Relaxed crystal structures

Hf5Co2Te2 (Cmcm), relaxed in r2SCAN:
{"group": "Cmcm", "cell": {"a": 3.754, "b": 13.979, "c": 13.903}, "sites": [["Hf", "4c", 0, 0.1156, 0.25], ["Hf", "8f", 0, 0.2337, 0.638], ["Hf", "8f", 0, 0.4662, 0.135], ["Co", "4c", 0, 0.3081, 0.25], ["Co", "4c", 0, 0.9316, 0.25], ["Te", "8f", 0, 0.1183, 0.039]]}

Hf5Co2Sb2 (Cmcm), no spin, relaxed in r2SCAN:
{"group": "Cmcm", "cell": {"a": 3.708, "b": 14.062, "c": 13.657}, "sites": [["Hf", "4c", 0, 0.1088, 0.25], ["Hf", "8f", 0, 0.2436, 0.6322], ["Hf", "8f", 0, 0.4649, 0.1304], ["Co", "4c", 0, 0.3021, 0.25], ["Co", "4c", 0, 0.9214, 0.25], ["Sb", "8f", 0, 0.1143, 0.0356]]}

CsIr2O6 (Fd-3m), relaxed in r2SCAN:
{"group": "Fd-3m", "origin": 2, "cell": {"a": 10.126}, "sites": [["Cs", "8a", 0.125, 0.125, 0.125], ["Ir", "16d", 0.5, 0.5, 0.5], ["O", "48f", 0.4323, 0.125, 0.125]]}

CsIr2O6 (Fd-3m), relaxed in PBEsol:
{"group": "Fd-3m", "origin": 2, "cell": {"a": 10.102}, "sites": [["Cs", "8a", 0.125, 0.125, 0.125], ["Ir", "16d", 0.5, 0.5, 0.5], ["O", "48f", 0.4321, 0.125, 0.125]]}
